Relaxed structures: Pt3Sn(111) on TiO2(100) (rutile structure)

The metal film is strained to fit the substrate, and the learned potential PET-MAD placed it. DFT then relaxed the substrate's upper half and the film's two nearest planes, with the rest of the film rigid.

The interface (80 O, 60 Pt, 20 Sn and 40 Ti atoms), relaxed in r2SCAN+rVV10:
200
Lattice="-9.1667 2.9518 0 0 -14.7591 0 0 0 29.7205" pbc="T T F"
O -7.551 -11.807 5.5
O -2.967 -11.807 5.5
O -7.551 -8.855 5.5
O -2.967 -8.855 5.5
O -7.551 -5.904 5.5
O -2.967 -5.904 5.5
O -7.551 -2.952 5.5
O -2.967 -2.952 5.5
O -7.551 0 5.5
O -2.967 0 5.5
Ti -2.47 -13.283 6.474
Ti -7.053 -10.331 6.474
Ti -2.47 -10.331 6.474
Ti -7.053 -7.379 6.474
Ti -2.47 -7.379 6.474
Ti -7.053 -4.427 6.474
Ti -2.47 -4.427 6.474
Ti -7.053 -1.476 6.474
Ti -2.47 -1.476 6.474
Ti -7.053 1.476 6.474
O -5.864 -11.808 7.274
O -1.281 -11.808 7.274
O -5.864 -8.856 7.274
O -1.281 -8.856 7.274
O -5.864 -5.904 7.274
O -1.281 -5.904 7.274
O -5.864 -2.952 7.274
O -1.281 -2.952 7.274
O -5.864 -0.001 7.274
O -1.281 -0.001 7.274
O -3.66 -13.283 7.854
O -8.244 -10.331 7.854
O -3.66 -10.331 7.854
O -8.244 -7.38 7.854
O -3.66 -7.38 7.854
O -8.244 -4.428 7.854
O -3.66 -4.428 7.854
O -8.244 -1.476 7.854
O -3.66 -1.476 7.854
O -8.244 1.476 7.854
Ti -4.718 -11.806 8.718
Ti -0.134 -11.806 8.718
Ti -4.718 -8.855 8.718
Ti -0.134 -8.855 8.718
Ti -4.718 -5.903 8.718
Ti -0.134 -5.903 8.718
Ti -4.718 -2.951 8.718
Ti -0.134 -2.951 8.718
Ti -4.718 0.001 8.718
Ti -0.134 0.001 8.718
O -0.897 -13.283 9.639
O -5.48 -10.331 9.639
O -0.897 -10.331 9.639
O -5.48 -7.38 9.639
O -0.897 -7.38 9.639
O -5.48 -4.428 9.639
O -0.897 -4.428 9.639
O -5.48 -1.476 9.639
O -0.897 -1.476 9.639
O -5.48 1.476 9.639
O -7.781 -11.797 10.192
O -3.207 -11.795 10.194
O -7.777 -8.858 10.194
O -3.19 -8.863 10.182
O -7.785 -5.903 10.185
O -3.196 -5.898 10.177
O -7.783 -2.955 10.18
O -3.197 -2.95 10.181
O -7.78 0.005 10.18
O -3.202 -0.001 10.182
Ti -2.421 -13.287 11.073
Ti -6.972 -10.334 11.077
Ti -2.4 -10.327 11.084
Ti -6.995 -7.379 11.089
Ti -2.404 -7.378 11.07
Ti -6.992 -4.425 11.067
Ti -2.391 -4.418 11.054
Ti -6.984 -1.474 11.078
Ti -2.406 -1.474 11.093
Ti -6.995 1.475 11.083
O -5.912 -11.806 11.929
O -1.338 -11.799 11.922
O -5.921 -5.905 11.923
O -1.34 -5.902 11.925
O -5.922 -2.951 11.934
O -1.335 -2.954 11.94
O -5.924 0.004 11.939
O -1.338 -0.002 11.922
O -1.33 -8.861 11.961
O -5.915 -8.828 11.968
O -3.549 -13.276 12.545
O -3.559 -7.376 12.509
O -3.534 -4.412 12.544
O -8.133 -1.484 12.524
O -8.121 -10.336 12.558
O -3.545 -10.296 12.584
O -8.138 -7.375 12.56
O -8.136 -4.448 12.553
O -3.549 -1.463 12.552
O -8.129 1.474 12.556
Ti -4.736 -11.787 13.323
Ti -0.135 -11.848 13.278
Ti -4.721 -8.849 13.348
Ti -0.143 -8.847 13.344
Ti -4.693 -5.85 13.255
Ti -0.151 -5.914 13.295
Ti -0.145 -2.954 13.329
Ti -4.742 -2.94 13.331
Ti -4.745 0.016 13.328
Ti -0.169 -0.007 13.323
O -0.752 -13.277 14.24
O -5.356 -10.308 14.252
O -0.714 -7.388 14.283
O -5.302 -4.432 14.256
O -0.634 -4.446 14.301
O -5.273 -1.467 14.303
O -0.717 -1.479 14.286
O -5.276 1.5 14.297
O -0.675 -10.388 14.371
O -5.122 -7.289 14.406
Sn -1.099 -10.683 16.608
Sn -4.846 -6.695 16.669
Sn -6.617 -11.917 16.957
Sn -8.457 -2.48 17.008
Sn -2.929 -1.3 16.971
Pt -2 -13.269 17.129
Pt -3.909 -11.316 17.143
Pt -8.429 -9.844 17.131
Pt -2.925 -8.732 17.128
Pt -0.209 -8.016 17.136
Pt -7.607 -7.187 17.137
Pt -2.198 -6.044 17.134
Pt -6.566 -4.607 17.132
Pt -3.876 -3.893 17.115
Pt -5.776 -1.883 17.132
Pt -7.528 0.248 17.145
Pt -4.728 0.742 17.137
Pt -5.693 -9.217 17.19
Pt -1.105 -3.416 17.164
Pt -0.253 -0.674 17.163
Sn -0.504 -13.831 19.384
Sn -4.156 -9.706 19.405
Sn -7.843 -5.581 19.369
Sn -2.366 -4.408 19.375
Sn -6.001 -0.261 19.378
Pt -5.093 -12.382 19.466
Pt -2.338 -11.755 19.488
Pt -6.913 -10.307 19.482
Pt -1.392 -9.123 19.476
Pt -8.768 -8.251 19.478
Pt -6.014 -7.624 19.489
Pt -3.279 -7.088 19.481
Pt -0.534 -6.436 19.468
Pt -5.067 -4.993 19.482
Pt -6.936 -2.952 19.462
Pt -4.195 -2.311 19.469
Pt -1.435 -1.766 19.469
Pt -8.735 -0.853 19.486
Pt -3.222 0.334 19.46
Pt -7.849 1.813 19.49
Sn -3.545 -12.842 21.806
Pt -0.795 -12.252 21.806
Pt -8.129 -11.366 21.806
Pt -5.379 -10.776 21.806
Pt -2.629 -10.185 21.806
Sn -7.212 -8.709 21.806
Pt -4.462 -8.119 21.806
Sn -1.712 -7.529 21.806
Pt -9.045 -6.643 21.806
Pt -6.295 -6.053 21.806
Pt -3.545 -5.462 21.806
Pt -0.795 -4.872 21.806
Pt -8.129 -3.987 21.806
Sn -5.379 -3.396 21.806
Pt -2.629 -2.806 21.806
Pt -7.212 -1.33 21.806
Pt -4.462 -0.739 21.806
Pt -1.712 -0.149 21.806
Sn -9.045 0.736 21.806
Pt -6.295 1.327 21.806
Pt -2.017 -13.334 24.121
Sn -6.601 -11.858 24.121
Pt -3.851 -11.268 24.121
Sn -1.101 -10.677 24.121
Pt -8.434 -9.792 24.121
Pt -5.684 -9.201 24.121
Pt -2.934 -8.611 24.121
Pt -0.184 -8.021 24.121
Pt -7.517 -7.135 24.121
Sn -4.767 -6.545 24.121
Pt -2.017 -5.954 24.121
Pt -6.601 -4.478 24.121
Pt -3.851 -3.888 24.121
Pt -1.101 -3.298 24.121
Sn -8.434 -2.412 24.121
Pt -5.684 -1.822 24.121
Sn -2.934 -1.231 24.121
Pt -0.184 -0.641 24.121
Pt -7.517 0.244 24.121
Pt -4.767 0.835 24.121

The substrate's slab alone (80 O and 40 Ti atoms), relaxed in r2SCAN+rVV10:
120
Lattice="-9.1667 2.9518 0 0 -14.7591 0 0 0 29.7205" pbc="T T F"
O -7.551 -11.807 5.5
O -2.967 -11.807 5.5
O -7.551 -8.855 5.5
O -2.967 -8.855 5.5
O -7.551 -5.904 5.5
O -2.967 -5.904 5.5
O -7.551 -2.952 5.5
O -2.967 -2.952 5.5
O -7.551 0 5.5
O -2.967 0 5.5
Ti -2.47 -13.283 6.474
Ti -7.053 -10.331 6.474
Ti -2.47 -10.331 6.474
Ti -7.053 -7.379 6.474
Ti -2.47 -7.379 6.474
Ti -7.053 -4.427 6.474
Ti -2.47 -4.427 6.474
Ti -7.053 -1.476 6.474
Ti -2.47 -1.476 6.474
Ti -7.053 1.476 6.474
O -5.864 -11.808 7.274
O -1.281 -11.808 7.274
O -5.864 -8.856 7.274
O -1.281 -8.856 7.274
O -5.864 -5.904 7.274
O -1.281 -5.904 7.274
O -5.864 -2.952 7.274
O -1.281 -2.952 7.274
O -5.864 -0.001 7.274
O -1.281 -0.001 7.274
O -3.66 -13.283 7.854
O -8.244 -10.331 7.854
O -3.66 -10.331 7.854
O -8.244 -7.38 7.854
O -3.66 -7.38 7.854
O -8.244 -4.428 7.854
O -3.66 -4.428 7.854
O -8.244 -1.476 7.854
O -3.66 -1.476 7.854
O -8.244 1.476 7.854
Ti -4.718 -11.806 8.718
Ti -0.134 -11.806 8.718
Ti -4.718 -8.855 8.718
Ti -0.134 -8.855 8.718
Ti -4.718 -5.903 8.718
Ti -0.134 -5.903 8.718
Ti -4.718 -2.951 8.718
Ti -0.134 -2.951 8.718
Ti -4.718 0.001 8.718
Ti -0.134 0.001 8.718
O -0.897 -13.283 9.639
O -5.48 -10.331 9.639
O -0.897 -10.331 9.639
O -5.48 -7.38 9.639
O -0.897 -7.38 9.639
O -5.48 -4.428 9.639
O -0.897 -4.428 9.639
O -5.48 -1.476 9.639
O -0.897 -1.476 9.639
O -5.48 1.476 9.639
O -7.781 -11.807 10.172
O -3.198 -11.807 10.172
O -7.781 -8.856 10.172
O -3.198 -8.856 10.172
O -7.781 -5.904 10.172
O -3.198 -5.904 10.172
O -7.781 -2.952 10.172
O -3.198 -2.952 10.172
O -7.781 0 10.172
O -3.198 0 10.172
Ti -2.421 -13.284 11.079
Ti -7.004 -10.332 11.079
Ti -2.421 -10.332 11.079
Ti -7.004 -7.38 11.079
Ti -2.421 -7.38 11.079
Ti -7.004 -4.428 11.079
Ti -2.421 -4.428 11.079
Ti -7.004 -1.476 11.079
Ti -2.421 -1.476 11.079
Ti -7.004 1.476 11.079
O -5.937 -11.807 11.932
O -1.354 -11.807 11.932
O -5.937 -8.855 11.932
O -1.354 -8.855 11.932
O -5.937 -5.904 11.932
O -1.354 -5.904 11.932
O -5.937 -2.952 11.932
O -1.354 -2.952 11.932
O -5.937 0 11.932
O -1.354 0 11.932
O -3.557 -13.283 12.531
O -8.14 -10.331 12.531
O -3.557 -10.331 12.531
O -8.14 -7.38 12.531
O -3.557 -7.38 12.531
O -8.14 -4.428 12.531
O -3.557 -4.428 12.531
O -8.14 -1.476 12.531
O -3.557 -1.476 12.531
O -8.14 1.476 12.531
Ti -4.754 -11.807 13.32
Ti -0.171 -11.807 13.32
Ti -4.754 -8.855 13.32
Ti -0.171 -8.855 13.32
Ti -4.754 -5.904 13.32
Ti -0.171 -5.904 13.32
Ti -4.754 -2.952 13.32
Ti -0.171 -2.952 13.32
Ti -4.754 0 13.32
Ti -0.171 0 13.32
O -0.674 -13.283 14.29
O -5.258 -10.331 14.29
O -0.674 -10.331 14.29
O -5.258 -7.38 14.29
O -0.674 -7.38 14.29
O -5.258 -4.428 14.29
O -0.674 -4.428 14.29
O -5.258 -1.476 14.29
O -0.674 -1.476 14.29
O -5.258 1.476 14.29

The strained film alone (60 Pt and 20 Sn atoms), relaxed in r2SCAN+rVV10:
80
Lattice="-9.1667 2.9518 0 0 -14.7591 0 0 0 29.7205" pbc="T T F"
Sn -6.721 -11.769 16.233
Sn -1.221 -10.588 16.233
Sn -4.888 -6.455 16.233
Sn -8.555 -2.323 16.233
Sn -3.055 -1.142 16.233
Pt -2.132 -13.245 16.481
Pt -3.976 -11.172 16.487
Pt -8.559 -9.707 16.483
Pt -5.798 -9.113 16.481
Pt -3.059 -8.527 16.483
Pt -0.298 -7.932 16.481
Pt -7.642 -7.039 16.487
Pt -2.142 -5.858 16.487
Pt -6.726 -4.394 16.483
Pt -3.965 -3.799 16.481
Pt -1.226 -3.213 16.483
Pt -5.809 -1.726 16.487
Pt -0.309 -0.545 16.487
Pt -7.632 0.333 16.481
Pt -4.893 0.919 16.483
Sn -0.59 -13.721 18.734
Sn -4.257 -9.588 18.734
Sn -7.923 -5.456 18.734
Sn -2.423 -4.275 18.734
Sn -6.09 -0.142 18.734
Pt -5.18 -12.245 18.803
Pt -2.419 -11.651 18.802
Pt -7.006 -10.185 18.799
Pt -1.506 -9.005 18.799
Pt -8.847 -8.113 18.803
Pt -6.085 -7.518 18.802
Pt -3.347 -6.932 18.803
Pt -0.585 -6.337 18.802
Pt -5.173 -4.872 18.799
Pt -7.013 -2.8 18.803
Pt -4.252 -2.205 18.802
Pt -1.513 -1.619 18.803
Pt -8.839 -0.739 18.799
Pt -3.339 0.441 18.799
Pt -7.918 1.928 18.802
Sn -3.635 -12.725 21.135
Pt -0.885 -12.134 21.135
Pt -8.218 -11.249 21.135
Pt -5.468 -10.658 21.135
Pt -2.718 -10.068 21.135
Sn -7.301 -8.592 21.135
Pt -4.551 -8.002 21.135
Sn -1.801 -7.411 21.135
Pt -9.135 -6.526 21.135
Pt -6.385 -5.936 21.135
Pt -3.635 -5.345 21.135
Pt -0.885 -4.755 21.135
Pt -8.218 -3.869 21.135
Sn -5.468 -3.279 21.135
Pt -2.718 -2.689 21.135
Pt -7.301 -1.213 21.135
Pt -4.551 -0.622 21.135
Pt -1.801 -0.032 21.135
Sn -9.135 0.854 21.135
Pt -6.385 1.444 21.135
Pt -2.107 -13.217 23.45
Sn -6.69 -11.741 23.45
Pt -3.94 -11.15 23.45
Sn -1.19 -10.56 23.45
Pt -8.524 -9.675 23.45
Pt -5.774 -9.084 23.45
Pt -3.024 -8.494 23.45
Pt -0.274 -7.903 23.45
Pt -7.607 -7.018 23.45
Sn -4.857 -6.428 23.45
Pt -2.107 -5.837 23.45
Pt -6.69 -4.361 23.45
Pt -3.94 -3.771 23.45
Pt -1.19 -3.18 23.45
Sn -8.524 -2.295 23.45
Pt -5.774 -1.705 23.45
Sn -3.024 -1.114 23.45
Pt -0.274 -0.524 23.45
Pt -7.607 0.362 23.45
Pt -4.857 0.952 23.45
